Relaxed structures: P-3m1 BaMg2P2(0001) on P4/nmm WO3(001)

5 cells of BaMg2P2(0001) on 3 of WO3(001), with [1-100] along [110]; the film is strained by +3.4% and −0.5% in the plane and −0.7% along its normal. The learned potential PET-MAD placed the film on the substrate, for up to three pairs of terminations. DFT then relaxed up to 6 Å on each side of the interface, with the rest of the substrate held and the rest of the film rigid, and the same atoms of each slab alone.

The interface (15 Ba, 30 Mg, 108 O, 30 P and 36 W atoms), relaxed in r2SCAN+rVV10:
219
Lattice="5.3025 5.3025 0 -10.6049 5.3025 0 0 0 60.48" pbc="T T F"
O 0 2.65 7.903
O -5.303 7.953 7.903
O 0 7.953 7.903
W -5.297 2.653 9.588
W 0.006 2.653 9.588
W -5.297 7.955 9.588
O -1.353 1.298 9.865
O -6.662 3.998 9.853
O -3.957 4.006 9.853
O -1.36 3.998 9.853
O 1.346 4.006 9.853
O 3.942 3.998 9.853
O -9.254 6.601 9.863
O -6.656 6.601 9.865
O -3.952 6.601 9.863
O -1.353 6.601 9.865
O 1.351 6.601 9.863
O -3.957 9.309 9.853
W -7.949 5.304 10.279
W -2.647 5.304 10.279
W 2.656 5.304 10.279
O -5.305 2.655 11.911
O -0.003 2.655 11.911
O -5.305 7.958 11.911
O -7.952 5.3 11.997
O -2.65 5.3 11.997
O 2.653 5.3 11.997
W -5.302 2.651 13.666
W 0 2.651 13.666
W -5.302 7.954 13.666
O -1.326 1.326 13.922
O 1.326 1.326 13.922
O -6.628 3.977 13.922
O -3.977 3.977 13.922
O -1.326 3.977 13.922
O 1.326 3.977 13.922
O 3.977 3.977 13.922
O -6.628 6.628 13.922
O -3.977 6.628 13.922
O -1.326 6.628 13.922
O 1.326 6.628 13.922
O -3.977 9.279 13.922
W -7.954 5.303 14.179
W -2.651 5.303 14.179
W 2.651 5.303 14.179
O -5.302 2.651 15.833
O 0 2.651 15.833
O -5.302 7.954 15.833
O -7.954 5.303 15.932
O -2.651 5.303 15.932
O 2.651 5.303 15.932
W -5.302 2.651 17.586
W 0 2.651 17.586
W -5.302 7.954 17.586
O -1.326 1.326 17.843
O 1.326 1.326 17.843
O -6.628 3.977 17.843
O -3.977 3.977 17.843
O -1.326 3.977 17.843
O 1.326 3.977 17.843
O 3.977 3.977 17.843
O -6.628 6.628 17.843
O -3.977 6.628 17.843
O -1.326 6.628 17.843
O 1.326 6.628 17.843
O -3.977 9.279 17.843
W -7.954 5.303 18.099
W -2.651 5.303 18.099
W 2.651 5.303 18.099
O -5.302 2.651 19.753
O 0 2.651 19.753
O -5.302 7.954 19.753
O -7.954 5.303 19.852
O -2.651 5.303 19.852
O 2.651 5.303 19.852
W -5.302 2.651 21.506
W 0 2.651 21.506
W -5.302 7.954 21.506
O -1.326 1.326 21.763
O 1.326 1.326 21.763
O -6.628 3.977 21.763
O -3.977 3.977 21.763
O -1.326 3.977 21.763
O 1.326 3.977 21.763
O 3.977 3.977 21.763
O -6.628 6.628 21.763
O -3.977 6.628 21.763
O -1.326 6.628 21.763
O 1.326 6.628 21.763
O -3.977 9.279 21.763
W -7.954 5.303 22.02
W -2.651 5.303 22.02
W 2.651 5.303 22.02
O -5.302 2.651 23.674
O 0 2.651 23.674
O -5.302 7.954 23.674
O -7.954 5.303 23.773
O -2.651 5.303 23.773
O 2.651 5.303 23.773
W -5.302 2.651 25.427
W 0 2.651 25.427
W -5.302 7.954 25.427
O -1.326 1.326 25.683
O 1.326 1.326 25.683
O -6.628 3.977 25.683
O -3.977 3.977 25.683
O -1.326 3.977 25.683
O 1.326 3.977 25.683
O 3.977 3.977 25.683
O -6.628 6.628 25.683
O -3.977 6.628 25.683
O -1.326 6.628 25.683
O 1.326 6.628 25.683
O -3.977 9.279 25.683
W -7.939 5.305 25.829
W -2.656 5.298 25.802
W 2.658 5.301 25.847
O -0.029 2.681 27.597
O -5.379 2.768 27.593
O -2.714 5.242 27.701
O -7.777 5.294 27.677
O 2.695 5.343 27.749
O -5.443 7.853 27.662
W 0.001 2.674 29.321
W -0.073 7.882 29.297
W -5.324 7.948 29.4
O -4.176 9.457 29.409
O 1.515 1.524 29.471
O -1.518 3.733 29.608
W -7.987 5.302 29.577
W -2.711 5.252 29.561
W 2.676 5.326 29.644
O -1.191 6.406 29.631
O -3.865 6.764 29.613
O 1.427 6.814 29.553
O 3.783 3.829 29.689
O -6.861 3.668 29.906
O -4.244 4.036 29.948
O 1.071 4.167 29.891
O -0.996 1.146 29.971
O -6.472 6.488 29.972
O -8.285 5.255 31.415
O -2.605 5.26 31.521
Mg 0.276 0.364 31.561
O 2.517 5.574 31.577
Mg 0.682 4.654 31.894
Mg -2.407 8.56 31.856
Mg -3.941 3.804 31.953
Mg -6.88 6.706 32.026
P -5.037 8.523 32.427
P -1.536 5.866 32.677
P -2.934 1.467 32.785
P 1.275 2.4 32.871
P -5.947 4.53 33.227
Ba 3.225 4.149 34.704
Ba -4.202 6.391 34.833
Ba -1.06 3.107 34.864
Ba -8.539 5.231 34.855
Ba -0.038 7.335 34.927
P -0.355 0.644 36.924
P -3.537 3.826 36.924
P 0.705 4.886 36.924
P -6.718 7.008 36.924
P -2.476 8.068 36.924
Mg 1.424 2.423 37.677
Mg -6 4.544 37.677
Mg -1.758 5.604 37.677
Mg 2.484 6.665 37.677
Mg -4.939 8.786 37.677
Mg -0.367 0.63 39.528
Mg -3.549 3.811 39.528
Mg 0.693 4.872 39.528
Mg -6.73 6.993 39.528
Mg -2.488 8.053 39.528
P 1.412 2.41 40.282
P -6.011 4.531 40.282
P -1.769 5.592 40.282
P 2.473 6.652 40.282
P -4.951 8.773 40.282
Ba -1.063 3.118 42.368
Ba 3.179 4.178 42.368
Ba -8.486 5.239 42.368
Ba -4.244 6.299 42.368
Ba -0.003 7.359 42.368
P -0.355 0.644 44.451
P -3.537 3.826 44.451
P 0.705 4.886 44.451
P -6.718 7.008 44.451
P -2.476 8.068 44.451
Mg 1.424 2.423 45.204
Mg -6 4.544 45.204
Mg -1.758 5.604 45.204
Mg 2.484 6.665 45.204
Mg -4.939 8.786 45.204
Mg -0.367 0.63 47.055
Mg -3.549 3.811 47.055
Mg 0.693 4.872 47.055
Mg -6.73 6.993 47.055
Mg -2.488 8.053 47.055
P 1.412 2.41 47.809
P -6.011 4.531 47.809
P -1.769 5.592 47.809
P 2.473 6.652 47.809
P -4.951 8.773 47.809
Ba -1.055 3.125 49.872
Ba 3.187 4.186 49.872
Ba -8.479 5.246 49.872
Ba -4.237 6.307 49.872
Ba 0.005 7.367 49.872
P -0.352 0.647 52.027
P -3.533 3.829 52.027
P 0.709 4.889 52.027
P -6.715 7.01 52.027
P -2.473 8.071 52.027
Mg 1.427 2.428 52.559
Mg -5.997 4.549 52.559
Mg -1.755 5.61 52.559
Mg 2.487 6.67 52.559
Mg -4.936 8.791 52.559

The strained slab of P-3m1 BaMg2P2(0001) alone (15 Ba, 30 Mg and 30 P atoms), relaxed in r2SCAN+rVV10:
75
Lattice="5.3025 5.3025 0 -10.6049 5.3025 0 0 0 33.6" pbc="T T F"
Mg -0.349 0.618 6.605
Mg -3.53 3.799 6.605
Mg 0.711 4.859 6.605
Mg -6.712 6.981 6.605
Mg -2.47 8.041 6.605
P 1.433 2.396 7.14
P -5.991 4.517 7.14
P -1.749 5.577 7.14
P 2.493 6.638 7.14
P -4.93 8.759 7.14
Ba -1.043 3.101 9.295
Ba 3.198 4.161 9.295
Ba -8.467 5.222 9.295
Ba -4.225 6.282 9.295
Ba 0.017 7.343 9.295
P -0.326 0.634 11.36
P -3.508 3.815 11.36
P 0.734 4.876 11.36
P -6.689 6.997 11.36
P -2.447 8.057 11.36
Mg 1.452 2.412 12.113
Mg -5.971 4.533 12.113
Mg -1.729 5.593 12.113
Mg 2.513 6.654 12.113
Mg -4.91 8.775 12.113
Mg -0.339 0.619 13.965
Mg -3.52 3.8 13.965
Mg 0.722 4.861 13.965
Mg -6.702 6.982 13.965
Mg -2.46 8.043 13.965
P 1.441 2.399 14.718
P -5.983 4.52 14.718
P -1.741 5.581 14.718
P 2.501 6.641 14.718
P -4.922 8.762 14.718
Ba -1.034 3.107 16.804
Ba 3.208 4.167 16.804
Ba -8.458 5.228 16.804
Ba -4.216 6.288 16.804
Ba 0.026 7.349 16.804
P -0.326 0.634 18.887
P -3.508 3.815 18.887
P 0.734 4.876 18.887
P -6.689 6.997 18.887
P -2.447 8.057 18.887
Mg 1.452 2.412 19.64
Mg -5.971 4.533 19.64
Mg -1.729 5.593 19.64
Mg 2.513 6.654 19.64
Mg -4.91 8.775 19.64
Mg -0.339 0.619 21.492
Mg -3.52 3.8 21.492
Mg 0.722 4.861 21.492
Mg -6.702 6.982 21.492
Mg -2.46 8.043 21.492
P 1.441 2.399 22.245
P -5.983 4.52 22.245
P -1.741 5.581 22.245
P 2.501 6.641 22.245
P -4.922 8.762 22.245
Ba -1.027 3.115 24.308
Ba 3.215 4.175 24.308
Ba -8.45 5.236 24.308
Ba -4.208 6.296 24.308
Ba 0.034 7.356 24.308
P -0.323 0.636 26.464
P -3.505 3.818 26.464
P 0.737 4.878 26.464
P -6.686 7 26.464
P -2.444 8.06 26.464
Mg 1.455 2.417 26.995
Mg -5.968 4.538 26.995
Mg -1.726 5.599 26.995
Mg 2.516 6.659 26.995
Mg -4.908 8.78 26.995
